Relaxed crystal structures

BaLu2ZnO5 (P4/mbm), relaxed in r2SCAN:
{"group": "P4/mbm", "cell": {"a": 6.395, "c": 5.783}, "sites": [["Ba", "2a", 0, 0, 0], ["Lu", "4h", 0.1737, 0.6737, 0.5], ["Zn", "2d", 0, 0.5, 0], ["O", "2b", 0, 0, 0.5], ["O", "8k", 0.3565, 0.8565, 0.2541]]}
